Relaxed crystal structures

Ti2Ni2SnSb (R3m), relaxed in r2SCAN+rVV10:
{"group": "R3m", "cell": {"a": 4.163, "c": 20.385}, "sites": [["Ti", "3a", 0, 0, 0], ["Ti", "3a", 0, 0, 0.497], ["Ni", "3a", 0, 0, 0.1244], ["Ni", "3a", 0, 0, 0.6224], ["Sn", "3a", 0, 0, 0.7484], ["Sb", "3a", 0, 0, 0.2484]]}

CsV3SnSb4 (P6/mmm), relaxed in r2SCAN+rVV10:
{"group": "P6/mmm", "cell": {"a": 5.506, "c": 9.208}, "sites": [["Cs", "1a", 0, 0, 0], ["V", "3g", 0.5, 0, 0.5], ["Sn", "1b", 0, 0, 0.5], ["Sb", "4h", "1/3", "2/3", 0.7404]]}

CsTa3SnSb4 (P6/mmm), relaxed in r2SCAN+rVV10:
{"group": "P6/mmm", "cell": {"a": 5.799, "c": 9.07}, "sites": [["Cs", "1a", 0, 0, 0], ["Ta", "3g", 0.5, 0, 0.5], ["Sn", "1b", 0, 0, 0.5], ["Sb", "4h", "1/3", "2/3", 0.7561]]}

CsHf3SnSb4 (P6/mmm), relaxed in r2SCAN+rVV10:
{"group": "P6/mmm", "cell": {"a": 6.207, "c": 8.178}, "sites": [["Cs", "1a", 0, 0, 0], ["Hf", "3g", 0.5, 0, 0.5], ["Sn", "1b", 0, 0, 0.5], ["Sb", "4h", "1/3", "2/3", 0.7789]]}

La4Sn3Sb8 (C2/m), relaxed in r2SCAN+rVV10:
{"group": "C2/m", "cell": {"a": 23.35, "b": 4.26, "c": 9.042, "beta": 90.07}, "sites": [["La", "4i", 0.1403, 0, 0.1205], ["La", "4i", 0.1377, 0, 0.6294], ["Sb", "4i", 0.7519, 0, 0.126], ["Sb", "4i", 0.7509, 0, 0.6244], ["Sb", "4i", 0.4127, 0, 0.121], ["Sb", "4i", 0.4063, 0, 0.6288], ["Sn", "2a", 0, 0, 0], ["Sn", "4i", 0.0088, 0, 0.3303]]}

KTa3SnSb4 (P6/mmm), relaxed in r2SCAN+rVV10:
{"group": "P6/mmm", "cell": {"a": 5.778, "c": 8.929}, "sites": [["K", "1a", 0, 0, 0], ["Ta", "3g", 0.5, 0, 0.5], ["Sn", "1b", 0, 0, 0.5], ["Sb", "4h", "1/3", "2/3", 0.7614]]}

RbTa3SnSb4 (P6/mmm), relaxed in r2SCAN+rVV10:
{"group": "P6/mmm", "cell": {"a": 5.786, "c": 8.991}, "sites": [["Rb", "1a", 0, 0, 0], ["Ta", "3g", 0.5, 0, 0.5], ["Sn", "1b", 0, 0, 0.5], ["Sb", "4h", "1/3", "2/3", 0.7592]]}

Cs3Ta6Sn2Sb8 (R-3m), relaxed in r2SCAN+rVV10:
{"group": "R-3m", "cell": {"a": 5.871, "c": 56.906}, "sites": [["Cs", "3a", 0, 0, 0], ["Cs", "6c", 0, 0, 0.1448], ["Ta", "18h", 0.4997, 0.5003, 0.0788], ["Sn", "6c", 0, 0, 0.0773], ["Sb", "6c", 0, 0, 0.3716], ["Sb", "6c", 0, 0, 0.295], ["Sb", "6c", 0, 0, 0.4522], ["Sb", "6c", 0, 0, 0.2148]]}

Cs2Ta3SnSb4 (R-3m), relaxed in r2SCAN+rVV10:
{"group": "R-3m", "cell": {"a": 5.933, "c": 29.919}, "sites": [["Cs", "6c", 0, 0, 0.1249], ["Ta", "9e", 0.5, 0, 0], ["Sn", "3a", 0, 0, 0], ["Sb", "6c", 0, 0, 0.409], ["Sb", "6c", 0, 0, 0.258]]}

Rb2Ta3SnSb4 (R-3m), relaxed in r2SCAN+rVV10:
{"group": "R-3m", "cell": {"a": 5.912, "c": 28.866}, "sites": [["Rb", "6c", 0, 0, 0.1239], ["Ta", "9e", 0.5, 0, 0], ["Sn", "3a", 0, 0, 0], ["Sb", "6c", 0, 0, 0.412], ["Sb", "6c", 0, 0, 0.2549]]}
